Relaxed point defects in LaRh2 (Fd-3m)

Each is one defect in a periodic cell, named by the atoms that it adds and removes. Nearby atoms may have rearranged, and its site needn't be the most stable one. Unless it was free, the lattice is the bulk crystal's, which may come from another functional.

One La vacancy (La15Rh32), relaxed in r2SCAN:
47
Lattice="7.6511 -7.6511 0 7.6511 0 -7.6511 -15.3023 15.3023 15.3023" pbc="T T T"
Rh 11.479 -5.732 -5.732
Rh 9.57 -3.823 -5.732
Rh 9.57 -5.732 -3.823
Rh 7.62 -0.031 -3.78
La 8.741 -2.869 -2.869
La 4.782 1.09 -2.869
La 6.678 -0.973 -0.973
La 2.538 2.538 -0.626
Rh 7.62 -3.78 -0.031
Rh 3.871 -0.031 -0.031
La 4.782 -2.869 1.09
Rh 3.871 1.944 1.944
Rh 1.944 3.871 1.944
Rh -0.006 5.736 1.919
Rh -1.915 7.645 1.919
La 2.538 -0.626 2.538
La -0.626 2.538 2.538
Rh -3.814 3.837 3.837
Rh -1.924 5.727 3.837
Rh -0.006 7.645 3.828
Rh 1.944 1.944 3.871
La 0.823 4.782 4.782
La -2.869 8.474 4.782
Rh -0.006 1.919 5.736
Rh -1.924 3.837 5.727
Rh -3.814 5.727 5.727
Rh -5.732 7.645 5.736
La -4.765 10.537 6.678
La -0.626 7.026 7.026
Rh -1.915 1.919 7.645
Rh -0.006 3.828 7.645
Rh -5.732 5.736 7.645
Rh -3.823 7.645 7.645
Rh -1.958 9.595 7.62
Rh -5.707 13.344 7.62
La -2.869 4.782 8.474
La -6.695 8.608 8.608
Rh -1.958 7.62 9.595
Rh -7.682 13.344 9.595
La -4.765 6.678 10.537
La -8.624 10.537 10.537
Rh -11.467 11.486 11.486
Rh -9.574 13.38 11.486
Rh -5.707 7.62 13.344
Rh -7.682 9.595 13.344
Rh -9.574 11.486 13.38
Rh -11.467 13.38 13.38

One Rh vacancy (La16Rh31), relaxed in r2SCAN:
47
Lattice="7.6511 -7.6511 0 7.6511 0 -7.6511 -15.3023 15.3023 15.3023" pbc="T T T"
Rh 5.751 -1.9 -3.787
La 8.618 -2.864 -2.864
La 4.787 0.967 -2.864
Rh 5.751 -3.787 -1.9
Rh 3.864 -1.9 -1.9
La 2.864 2.864 -0.967
La 6.732 -0.919 -0.919
Rh 3.826 0 0
Rh 0 3.826 0
La 0.919 0.919 0.919
La 4.787 -2.864 0.967
Rh 3.787 1.9 1.9
Rh 1.9 3.787 1.9
Rh 0.009 5.745 1.921
Rh -1.907 7.66 1.921
La 2.864 -0.967 2.864
La -0.967 2.864 2.864
Rh 0 0 3.826
Rh 1.9 1.9 3.787
Rh -3.826 3.826 3.826
Rh -1.911 5.74 3.828
La 0.966 4.756 4.756
La -2.895 8.618 4.756
Rh 0.009 1.921 5.745
Rh -1.911 3.828 5.74
Rh -3.824 5.74 5.74
Rh -5.73 7.66 5.745
La -0.981 6.67 6.67
La -4.756 10.546 6.685
Rh -1.921 9.558 7.642
Rh -5.745 13.381 7.642
Rh -1.907 1.921 7.66
Rh -5.73 5.745 7.66
Rh -3.826 7.651 7.651
Rh -7.651 11.477 7.651
La -2.895 4.756 8.618
La -6.67 8.632 8.632
Rh -1.921 7.642 9.558
Rh -3.828 9.563 9.563
Rh -5.74 11.475 9.563
Rh -7.66 13.381 9.558
La -4.756 6.685 10.546
La -8.618 10.546 10.546
Rh -7.651 7.651 11.477
Rh -5.74 9.563 11.475
Rh -5.745 7.642 13.381
Rh -7.66 9.558 13.381
